Relaxed structures: P4/nmm CuMnAs(100) on Pnma CuSbS2(001)

1 cell of CuMnAs(100) on 1 of CuSbS2(001), with [010] along [010]; the film is strained by −0.2% and −3.6% in the plane and +2.1% along its normal. The learned potential PET-MAD placed the film on the substrate, for up to three pairs of terminations. DFT then relaxed up to 6 Å on each side of the interface, with the rest of the substrate held and the rest of the film rigid, and the same atoms of each slab alone.

The interface (7 As, 15 Cu, 7 Mn, 16 S and 8 Sb atoms), relaxed in r2SCAN+rVV10:
53
Lattice="3.7688 0 0 0 6.0424 0 0 0 56" pbc="T T F"
S 0.941 2.344 7.586
Cu 0.945 4.447 8.251
S 2.829 5.472 8.677
Sb 2.827 1.808 9.228
Sb 0.94 4.441 11.21
S 0.942 0.787 11.671
Cu 2.827 1.506 12.736
S 2.827 3.78 12.822
S 2.827 0.758 14.889
Cu 2.827 4.527 14.975
S 0.942 3.774 16.059
Sb 0.942 1.37 16.543
Sb 2.827 4.672 18.376
S 2.827 2.269 18.86
Cu 0.942 1.515 19.944
S 0.942 5.284 20.03
S 0.942 2.263 22.097
Cu 0.942 4.536 22.183
S 2.827 5.29 23.266
Sb 2.827 1.651 23.751
Sb 0.942 4.391 25.584
S 0.942 0.752 26.068
Cu 2.827 1.506 27.151
S 2.827 3.78 27.238
S 2.827 0.758 29.304
Cu 2.827 4.527 29.39
S 0.933 3.791 30.41
Sb 0.929 1.414 30.946
Sb 3.562 4.784 32.914
S 3.453 2.444 33.512
Cu 1.609 1.864 34.697
S 2.702 5.769 35.266
Mn 0.774 0.133 36.825
As 0.787 2.63 36.871
Cu 2.659 4.126 36.858
Mn 2.665 2.18 38.687
Cu 0.795 4.211 38.769
As 2.672 5.791 38.821
Mn 0.788 0.189 40.678
As 0.782 2.622 40.687
Cu 2.669 4.191 40.696
Mn 2.672 2.165 42.596
Cu 0.787 4.218 42.596
As 2.672 5.813 42.596
Mn 0.787 0.228 44.524
As 0.787 2.622 44.524
Cu 2.672 4.218 44.524
Mn 2.672 2.165 46.452
Cu 0.787 4.218 46.452
As 2.672 5.813 46.452
Mn 0.787 0.228 48.38
As 0.787 2.622 48.38
Cu 2.672 4.218 48.38

The strained slab of P4/nmm CuMnAs(100) alone (7 As, 7 Cu and 7 Mn atoms), relaxed in r2SCAN+rVV10:
21
Lattice="3.7688 0 0 0 6.0424 0 0 0 25.6" pbc="T T F"
As 0.784 2.77 6.892
Mn 0.784 0.26 7.231
Cu 2.668 4.208 7.185
Mn 2.668 2.199 8.843
Cu 0.784 4.148 9.014
As 2.669 5.803 8.976
Mn 0.784 0.188 10.882
As 0.784 2.617 10.897
Cu 2.668 4.205 10.893
Mn 2.669 2.166 12.8
Cu 0.784 4.219 12.8
As 2.669 5.814 12.8
Mn 0.784 0.229 14.728
As 0.784 2.624 14.728
Cu 2.669 4.219 14.728
Mn 2.669 2.166 16.656
Cu 0.784 4.219 16.656
As 2.669 5.814 16.656
Mn 0.784 0.229 18.584
As 0.784 2.624 18.584
Cu 2.669 4.219 18.584

The interface (7 As, 15 Cu, 7 Mn, 16 S and 8 Sb atoms), relaxed in r2SCAN+rVV10:
53
Lattice="3.7688 0 0 0 6.0424 0 0 0 53.76" pbc="T T F"
Sb 0.948 4.495 6.561
S 0.947 0.781 6.94
Cu 2.834 1.495 8.008
S 2.831 3.757 8.138
S 2.822 0.765 10.174
Cu 2.826 4.528 10.273
S 0.942 3.774 11.332
Sb 0.942 1.37 11.816
Sb 2.827 4.672 13.649
S 2.827 2.269 14.133
Cu 0.942 1.515 15.217
S 0.942 5.284 15.303
S 0.942 2.263 17.37
Cu 0.942 4.536 17.456
S 2.827 5.29 18.539
Sb 2.827 1.651 19.024
Sb 0.942 4.391 20.857
S 0.942 0.752 21.341
Cu 2.827 1.506 22.424
S 2.827 3.78 22.511
S 2.827 0.758 24.577
Cu 2.827 4.527 24.663
S 0.942 3.774 25.747
Sb 0.942 1.37 26.231
Sb 2.827 4.672 28.064
S 2.827 2.269 28.548
Cu 0.943 1.561 29.643
S 0.948 5.324 29.778
S 0.914 2.309 31.777
Cu 0.957 4.6 31.877
Sb 2.786 0.924 32.875
S 0.922 4.785 34.09
As 2.811 1.904 35.486
Mn 2.806 4.366 35.628
Cu 0.925 0.416 35.653
Mn 0.927 2.357 37.432
Cu 2.809 0.352 37.459
As 0.924 4.785 37.582
Cu 0.926 0.357 39.446
As 2.81 1.918 39.394
Mn 2.81 4.355 39.438
Cu 2.81 0.335 41.344
Mn 0.926 2.388 41.344
As 0.926 4.782 41.344
Cu 0.926 0.335 43.272
As 2.81 1.931 43.272
Mn 2.81 4.325 43.272
Cu 2.81 0.335 45.2
Mn 0.926 2.388 45.2
As 0.926 4.782 45.2
Cu 0.926 0.335 47.129
As 2.81 1.931 47.129
Mn 2.81 4.325 47.129
